Relaxed structures: C2 BaTi2O5(10-1) on Pm-3m SrTiO3(110)

1 cell of BaTi2O5(10-1) on 3 of SrTiO3(110), with [010] along [001]; the film is strained by −0.4% and −4.7% in the plane and +2.1% along its normal. The learned potential PET-MAD placed the film on the substrate, for up to three pairs of terminations. DFT then relaxed up to 6 Å on each side of the interface, with the rest of the substrate held and the rest of the film rigid, and the same atoms of each slab alone.

The strained slab of C2 BaTi2O5(10-1) alone (15 Ba, 75 O and 30 Ti atoms), relaxed in r2SCAN+rVV10:
120
Lattice="3.902 0 0 0 16.5547 0 0 0 38.4" pbc="T T F"
O 0.009 16.036 7.687
O 0.011 7.476 7.786
Ti 1.959 15.66 7.897
O 0.01 4.536 8.27
Ba 3.889 9.821 8.481
O 1.958 14.211 8.698
Ti 0.014 6.186 8.927
O 1.961 0.408 9.23
Ba 1.956 3.482 9.539
O 1.965 6.109 9.546
Ti 0.009 0.325 9.747
O 1.958 11.47 9.734
O 1.954 8.844 9.818
Ba 3.891 13.105 10.657
O 0.022 1.761 10.76
O 0.001 15.677 10.934
O 0.017 7.04 10.966
Ti 1.978 7.461 10.986
O 0.012 4.345 11.244
O 0.014 10.341 11.199
Ti 1.884 10.31 11.168
O 1.985 2.68 12.425
O 1.963 8.631 12.423
O 1.956 13.937 12.448
Ti 3.791 2.867 12.508
Ti 0.031 5.662 12.508
O 1.969 5.988 12.555
O 1.967 11.315 12.797
Ba 1.931 16.494 12.795
O 0.004 4.314 13.762
Ti 1.96 12.837 13.791
O 0.015 7.124 13.922
O 0.014 1.677 14.052
Ba 3.896 9.955 14.053
O 0.014 12.783 14.181
Ti 1.964 7.069 14.313
O 0.006 15.591 14.34
Ba 1.926 3.389 15.375
O 1.978 8.549 15.442
O 1.969 13.91 15.54
Ti 3.796 0.549 15.628
O 1.977 0.596 15.647
O 1.949 5.966 15.618
Ti 0.028 14.316 15.582
O 1.955 11.225 15.695
O 3.897 4.223 17.032
O 0.024 9.594 17.004
Ti 1.841 9.639 17.025
O 0.006 15.522 16.953
Ti 1.983 12.427 17.07
O 0.02 12.835 17.11
O 0.026 1.638 17.213
Ba 3.877 6.8 17.277
Ti 0.009 3.12 18.338
O 1.955 11.152 18.309
O 1.966 13.961 18.468
Ba 1.945 0.238 18.599
O 1.965 8.514 18.599
O 1.965 3.066 18.728
O 1.957 5.874 18.887
Ti 0.013 13.907 18.86
Ba 3.877 10.226 19.922
O 0.027 15.387 19.989
O 0.018 4.193 20.087
Ti 1.979 4.599 20.129
O 0.004 1.507 20.242
O 0.026 7.433 20.194
Ti 1.845 7.386 20.174
O 3.9 12.803 20.165
O 1.957 5.805 21.5
Ti 0.032 2.709 21.617
O 1.946 11.06 21.579
O 1.975 16.431 21.551
Ti 3.792 16.477 21.572
O 1.971 3.118 21.657
O 1.978 8.475 21.76
Ba 1.925 13.637 21.824
O 0.004 1.434 22.856
Ti 1.96 9.957 22.885
O 0.015 4.244 23.015
Ba 3.896 7.075 23.146
O 0.014 15.352 23.146
O 0.014 9.903 23.275
Ti 1.964 4.189 23.407
O 0.006 12.711 23.434
Ba 1.926 0.509 24.469
O 1.978 5.67 24.536
O 1.969 11.03 24.634
O 1.949 3.086 24.712
Ti 0.028 11.437 24.676
Ti 3.796 14.224 24.721
O 1.977 14.271 24.741
O 1.955 8.345 24.789
O 0.008 12.67 26
O 0.034 6.71 26.096
Ti 1.846 6.79 26.07
O 3.892 1.385 26.217
Ti 1.988 9.628 26.194
O 0.028 15.361 26.225
Ba 3.864 3.902 26.34
O 0.018 9.983 26.27
O 1.956 8.267 27.375
Ti 0.002 0.217 27.501
Ba 1.943 13.848 27.52
O 1.968 11.022 27.634
O 1.982 5.663 27.726
O 1.956 0.212 27.851
O 1.897 3.045 28.019
Ti 0.019 10.946 28.194
Ba 3.89 7.359 28.775
O 0.005 15.163 29.006
O 0.015 12.557 29.105
O 0.002 1.339 29.189
Ti 1.955 1.665 29.226
Ti 1.847 4.395 29.29
O 0.02 9.768 29.382
O 0.073 4.86 29.577
Ti 3.883 13.981 30.253
O 1.978 2.983 30.474
O 2.001 13.999 30.706
